Relaxed structures from a DFT study of pyridine adsorbed on bare RuO2(110)

They can include metastable forms and reference structures, such as a clean host or a free molecule. Learned potentials proposed many of the starting structures, and made any amorphous part.

A slab (C5H5NO72Ru36, net moment 10.2 μB), relaxed in r2SCAN+rVV10 with the first 36 atoms held:
119
Lattice="11.253 0 0 -4.1649 10.4539 0 0 0 30" pbc="T T F"
O 0 0 5
O 8.683 1.742 5
O 6.114 3.484 5
O 3.544 5.227 5
O 0.975 6.969 5
O -1.594 8.711 5
O 2.367 0.725 6.229
Ru 4.341 0.871 6.229
Ru 9.967 0.871 6.229
O 6.316 1.017 6.229
O -0.202 2.467 6.229
Ru 1.772 2.613 6.229
Ru 7.398 2.613 6.229
O 3.747 2.759 6.229
O 8.481 4.21 6.229
Ru -0.797 4.356 6.229
Ru 4.829 4.356 6.229
O 1.177 4.501 6.229
O 5.911 5.952 6.229
Ru 2.26 6.098 6.229
Ru 7.886 6.098 6.229
O -1.392 6.244 6.229
O 3.342 7.694 6.229
Ru -0.31 7.84 6.229
Ru 5.316 7.84 6.229
O 7.29 7.986 6.229
O 0.773 9.436 6.229
Ru -2.879 9.582 6.229
Ru 2.747 9.582 6.229
O 4.721 9.728 6.229
O 0 0 7.457
O 8.683 1.742 7.457
O 6.114 3.484 7.457
O 3.544 5.227 7.457
O 0.975 6.969 7.457
O -1.594 8.711 7.457
O 4.342 0.871 8.1
O 1.773 2.613 8.099
O -0.802 4.358 8.104
O 7.886 6.098 8.105
O 5.321 7.838 8.104
O 2.746 9.584 8.099
Ru 5.628 0 9.325
Ru 3.056 1.742 9.325
Ru 0.487 3.486 9.318
Ru 9.156 5.236 9.341
Ru 6.616 6.961 9.34
Ru 4.032 8.711 9.317
Ru -0.001 0.001 9.414
O 1.974 0.146 9.381
O 6.71 1.596 9.381
Ru 8.684 1.742 9.414
O -0.595 1.889 9.374
O 4.137 3.339 9.379
Ru 6.112 3.484 9.416
O 8.085 3.631 9.383
O 1.57 5.081 9.377
Ru 3.544 5.228 9.416
O 5.52 5.372 9.382
O -1.001 6.824 9.382
Ru 0.975 6.969 9.416
O 2.949 7.115 9.376
O 7.687 8.565 9.383
Ru -1.593 8.712 9.416
O 0.382 8.857 9.378
O 5.114 10.308 9.374
O -0.802 4.356 10.549
O 5.321 7.841 10.548
O 4.342 0.872 10.565
O 1.772 2.614 10.565
O 7.886 6.098 10.605
O 2.747 9.583 10.565
O 11.247 0.008 11.341
O 8.69 1.737 11.342
O 6.107 3.484 11.341
O 3.54 5.229 11.344
O 0.979 6.968 11.344
O -1.586 8.714 11.341
Ru 4.342 0.872 12.416
Ru 1.777 2.614 12.416
Ru -0.789 4.354 12.397
Ru 5.308 7.844 12.396
Ru 2.742 9.585 12.415
Ru 7.886 6.1 12.537
O 2.382 0.743 12.617
O 6.302 1.001 12.616
O -0.185 2.486 12.622
Ru 7.402 2.616 12.64
O 3.738 2.742 12.622
O 8.503 4.218 12.576
O 1.167 4.483 12.615
O 5.904 5.986 12.598
O -1.385 6.213 12.599
O 3.352 7.715 12.615
O 7.27 7.981 12.568
O 0.782 9.457 12.622
Ru -2.882 9.583 12.638
O 4.705 9.713 12.621
Ru 9.969 0.872 12.67
Ru 4.828 4.368 12.659
Ru 2.26 6.099 12.669
Ru -0.308 7.83 12.659
O 8.688 1.752 13.783
O 6.125 3.502 13.765
O 3.538 5.229 13.787
O 0.981 6.969 13.787
O -1.606 8.697 13.764
O 7.084 10.445 13.782
N 7.878 6.108 14.678
H 8.612 4.177 14.803
H 7.142 8.04 14.777
C 8.294 5.038 15.375
C 7.447 7.182 15.36
C 7.414 7.22 16.742
C 8.296 5.008 16.758
H 7.06 8.117 17.232
H 8.639 4.115 17.262
C 7.847 6.116 17.459
H 7.834 6.118 18.542

A slab (C5H5NO72Ru36, net moment 8.7 μB), relaxed in r2SCAN+rVV10 with the first 36 atoms held:
119
Lattice="11.253 0 0 -4.1649 10.4539 0 0 0 30" pbc="T T F"
O 0 0 5
O 8.683 1.742 5
O 6.114 3.484 5
O 3.544 5.227 5
O 0.975 6.969 5
O -1.594 8.711 5
O 2.367 0.725 6.229
Ru 4.341 0.871 6.229
Ru 9.967 0.871 6.229
O 6.316 1.017 6.229
O -0.202 2.467 6.229
Ru 1.772 2.613 6.229
Ru 7.398 2.613 6.229
O 3.747 2.759 6.229
O 8.481 4.21 6.229
Ru -0.797 4.356 6.229
Ru 4.829 4.356 6.229
O 1.177 4.501 6.229
O 5.911 5.952 6.229
Ru 2.26 6.098 6.229
Ru 7.886 6.098 6.229
O -1.392 6.244 6.229
O 3.342 7.694 6.229
Ru -0.31 7.84 6.229
Ru 5.316 7.84 6.229
O 7.29 7.986 6.229
O 0.773 9.436 6.229
Ru -2.879 9.582 6.229
Ru 2.747 9.582 6.229
O 4.721 9.728 6.229
O 0 0 7.457
O 8.683 1.742 7.457
O 6.114 3.484 7.457
O 3.544 5.227 7.457
O 0.975 6.969 7.457
O -1.594 8.711 7.457
O 4.334 0.857 8.104
O 1.767 2.602 8.104
O -0.806 4.35 8.099
O 7.882 6.094 8.101
O 5.314 7.832 8.1
O 2.738 9.57 8.104
Ru 5.609 0 9.336
Ru 3.065 1.724 9.336
Ru 0.482 3.482 9.318
Ru 9.167 5.223 9.328
Ru 6.597 6.964 9.329
Ru 4.03 8.705 9.321
O 1.97 0.138 9.398
O 6.701 1.59 9.361
Ru 8.673 1.737 9.412
O -0.603 1.883 9.391
O 4.138 3.328 9.361
Ru 6.108 3.476 9.414
O 8.082 3.626 9.385
O 1.568 5.072 9.362
Ru 3.542 5.215 9.411
O 5.516 5.365 9.385
O -1.002 6.815 9.379
Ru 0.973 6.958 9.41
O 2.949 7.105 9.389
O 7.676 8.559 9.378
Ru -1.602 8.703 9.428
O 0.374 8.85 9.399
O 5.106 10.304 9.367
Ru 7.079 10.447 9.412
O 1.777 2.624 10.542
O 2.751 9.587 10.55
O 4.362 0.895 10.592
O -0.8 4.359 10.572
O 7.884 6.097 10.571
O 5.319 7.839 10.575
O 8.637 1.723 11.342
O 6.089 3.447 11.345
O 3.539 5.179 11.34
O 0.98 6.902 11.345
O -1.621 8.676 11.349
O 7.024 10.424 11.349
O 2.3 0.729 12.441
Ru 1.74 2.596 12.388
Ru -0.819 4.346 12.425
Ru 7.869 6.077 12.421
Ru 5.317 7.818 12.427
Ru 2.742 9.553 12.396
Ru 4.299 0.803 12.536
O 0.791 9.383 12.491
O -0.219 2.477 12.593
O 8.469 4.211 12.619
O 5.914 5.942 12.617
O 3.359 7.685 12.601
Ru -0.276 7.8 12.575
Ru -2.926 9.611 12.59
O 4.69 9.69 12.646
O 6.285 0.945 12.667
Ru 9.923 0.871 12.684
Ru 7.367 2.577 12.674
O 3.692 2.698 12.654
Ru 4.806 4.314 12.665
O 1.151 4.46 12.651
Ru 2.274 6.058 12.685
O -1.42 6.229 12.652
O 7.289 7.959 12.674
O 11.208 0.045 13.768
O 8.659 1.749 13.815
O 6.083 3.447 13.806
O 3.556 5.199 13.815
O 1.027 6.943 13.768
O -1.458 8.885 13.875
N 3.891 0.452 14.517
C -0.848 9.599 14.929
H 4.464 2.328 15.088
H 0.027 8.983 15.221
C 3.934 1.434 15.401
C -1.78 9.706 16.088
H -2.447 8.866 16.238
C 3.291 1.393 16.642
C 2.429 0.315 16.93
H 3.377 2.244 17.302
H 1.781 0.355 17.796

A slab (C5H5NO72Ru36, net moment 5.8 μB), relaxed in rev-vdW-DF2 with the first 36 atoms held:
119
Lattice="11.316 0 0 -4.1882 10.5124 0 0 0 30.168" pbc="T T F"
O 0 0 5.028
O 8.732 1.752 5.028
O 6.148 3.503 5.028
O 3.564 5.256 5.028
O 0.981 7.008 5.028
O -1.603 8.76 5.028
O 2.38 0.729 6.264
Ru 4.365 0.876 6.264
Ru 10.023 0.876 6.264
O 6.351 1.023 6.264
O -0.203 2.481 6.264
Ru 1.782 2.628 6.264
Ru 7.439 2.628 6.264
O 3.768 2.775 6.264
O 8.528 4.234 6.264
Ru -0.802 4.38 6.264
Ru 4.856 4.38 6.264
O 1.184 4.526 6.264
O 5.944 5.985 6.264
Ru 2.273 6.132 6.264
Ru 7.93 6.132 6.264
O -1.4 6.279 6.264
O 3.361 7.737 6.264
Ru -0.312 7.884 6.264
Ru 5.346 7.884 6.264
O 7.331 8.031 6.264
O 0.777 9.489 6.264
Ru -2.895 9.636 6.264
Ru 2.762 9.636 6.264
O 4.747 9.783 6.264
O 0 0 7.499
O 8.732 1.752 7.499
O 6.148 3.503 7.499
O 3.564 5.256 7.499
O 0.981 7.008 7.499
O -1.603 8.76 7.499
O 4.366 0.876 8.157
O 1.783 2.627 8.156
O -0.807 4.383 8.161
O 7.93 6.132 8.161
O 5.351 7.881 8.161
O 2.761 9.637 8.156
Ru 5.659 0 9.372
O 1.98 0.138 9.431
O 6.752 1.613 9.431
Ru 3.073 1.752 9.372
O -0.603 1.892 9.425
O 4.167 3.365 9.43
Ru 0.49 3.504 9.366
O 8.125 3.644 9.433
O 1.584 5.116 9.428
Ru 9.208 5.264 9.384
O 5.546 5.395 9.431
O -1.002 6.869 9.431
Ru 6.652 7 9.384
O 2.96 7.148 9.428
O 7.735 8.62 9.432
Ru 4.054 8.76 9.366
O 0.378 8.899 9.43
O 5.147 10.372 9.425
Ru 0 0 9.455
Ru 8.733 1.751 9.456
Ru 6.146 3.504 9.457
Ru 3.564 5.257 9.457
Ru 0.98 7.007 9.457
Ru -1.602 8.76 9.457
O 4.366 0.876 10.599
O 1.782 2.628 10.6
O -0.806 4.38 10.585
O 7.93 6.132 10.636
O 5.35 7.884 10.584
O 2.762 9.636 10.6
O 11.311 0.004 11.389
O 8.737 1.748 11.389
O 6.142 3.506 11.389
O 3.563 5.258 11.391
O 0.981 7.005 11.391
O -1.598 8.758 11.389
Ru 4.366 0.876 12.474
Ru 1.785 2.628 12.477
Ru -0.796 4.378 12.456
Ru 5.339 7.885 12.455
Ru 2.759 9.636 12.477
O 2.397 0.751 12.624
O 6.335 1 12.625
O -0.186 2.505 12.631
O 3.755 2.751 12.629
O 8.551 4.247 12.606
O 1.169 4.504 12.626
O 5.944 6.02 12.626
Ru 7.93 6.132 12.596
O -1.401 6.244 12.627
O 3.374 7.76 12.625
O 7.309 8.018 12.604
O 0.788 9.513 12.629
O 4.73 9.759 12.63
Ru 10.024 0.876 12.707
Ru 7.443 2.627 12.679
Ru 4.855 4.389 12.698
Ru 2.272 6.132 12.704
Ru -0.312 7.875 12.697
Ru -2.899 9.637 12.678
O 8.733 1.757 13.809
O 6.158 3.516 13.785
O 3.557 5.249 13.806
O 0.987 7.015 13.806
O -1.615 8.748 13.784
O 7.127 10.507 13.808
N 7.926 6.135 14.729
H 7.171 8.073 14.836
H 8.68 4.197 14.85
C 8.359 5.063 15.427
C 7.49 7.21 15.419
C 8.372 5.035 16.815
C 7.469 7.247 16.806
H 8.729 4.138 17.32
H 7.108 8.147 17.303
C 7.919 6.143 17.524
H 7.916 6.146 18.615

A slab (C5H5NO72Ru36, net moment 8 μB), relaxed in vdW-DF2 with the first 36 atoms held:
119
Lattice="11.6063 0 0 -4.2956 10.7821 0 0 0 30.942" pbc="T T F"
O 0 0 5.157
O 8.956 1.797 5.157
O 6.306 3.593 5.157
O 3.655 5.391 5.157
O 1.006 7.188 5.157
O -1.644 8.985 5.157
O 2.441 0.748 6.425
Ru 4.477 0.898 6.425
Ru 10.28 0.898 6.425
O 6.514 1.049 6.425
O -0.208 2.545 6.425
Ru 1.828 2.695 6.425
Ru 7.63 2.695 6.425
O 3.865 2.846 6.425
O 8.747 4.342 6.425
Ru -0.822 4.493 6.425
Ru 4.981 4.493 6.425
O 1.214 4.642 6.425
O 6.097 6.139 6.425
Ru 2.331 6.29 6.425
Ru 8.134 6.29 6.425
O -1.436 6.44 6.425
O 3.447 7.936 6.425
Ru -0.32 8.086 6.425
Ru 5.483 8.086 6.425
O 7.519 8.237 6.425
O 0.797 9.732 6.425
Ru -2.969 9.883 6.425
Ru 2.833 9.883 6.425
O 4.869 10.034 6.425
O 0 0 7.691
O 8.956 1.797 7.691
O 6.306 3.593 7.691
O 3.655 5.391 7.691
O 1.006 7.188 7.691
O -1.644 8.985 7.691
O 4.478 0.898 8.367
O 1.828 2.694 8.366
O -0.827 4.495 8.371
O 8.133 6.289 8.374
O 5.488 8.083 8.371
O 2.832 9.884 8.366
Ru 5.804 0 9.618
Ru 3.152 1.796 9.619
Ru 0.502 3.594 9.611
Ru 9.443 5.399 9.634
Ru 6.823 7.178 9.634
Ru 4.158 8.984 9.611
Ru -0.001 0 9.698
O 2.033 0.145 9.674
O 6.923 1.651 9.674
Ru 8.957 1.796 9.699
O -0.617 1.943 9.668
O 4.271 3.448 9.672
Ru 6.304 3.594 9.7
O 8.336 3.74 9.676
O 1.621 5.244 9.67
Ru 3.655 5.391 9.7
O 5.691 5.536 9.675
O -1.03 7.042 9.675
Ru 1.005 7.187 9.7
O 3.039 7.334 9.67
O 7.931 8.838 9.676
Ru -1.644 8.984 9.7
O 0.389 9.13 9.673
O 5.277 10.635 9.668
O 4.478 0.898 10.883
O 1.827 2.695 10.885
O -0.827 4.492 10.87
O 8.133 6.289 10.925
O 5.487 8.086 10.87
O 2.833 9.883 10.885
O 11.601 0.004 11.678
O 8.96 1.791 11.679
O 6.301 3.594 11.678
O 3.652 5.392 11.681
O 1.007 7.185 11.681
O -1.642 8.983 11.678
Ru 4.477 0.898 12.801
Ru 1.83 2.695 12.804
Ru -0.817 4.491 12.782
Ru 5.476 8.086 12.781
Ru 2.829 9.883 12.804
Ru 8.133 6.289 12.932
O 2.458 0.771 12.967
Ru 10.281 0.897 13.048
O 6.497 1.024 12.967
O -0.191 2.571 12.979
Ru 7.633 2.692 13.011
O 3.849 2.821 12.972
O 8.773 4.351 12.952
Ru 4.977 4.5 13.03
O 1.197 4.618 12.972
O 6.093 6.175 12.968
Ru 2.329 6.289 13.045
O -1.434 6.402 12.969
O 3.462 7.959 12.972
Ru -0.318 8.076 13.03
O 7.492 8.226 12.951
O 0.809 9.756 12.972
Ru -2.974 9.886 13.011
O 4.85 10.006 12.979
O 6.313 3.602 14.137
O -1.654 8.975 14.137
O 11.602 -0.001 14.169
O 8.959 1.796 14.169
O 3.645 5.387 14.169
O 1.015 7.191 14.169
N 8.127 6.288 15.147
H 8.833 4.335 15.274
H 7.42 8.241 15.269
C 8.527 5.196 15.846
C 7.716 7.377 15.843
C 8.529 5.161 17.238
C 7.689 7.407 17.235
H 8.855 4.261 17.74
H 7.354 8.306 17.734
C 8.102 6.283 17.951
H 8.092 6.281 19.033
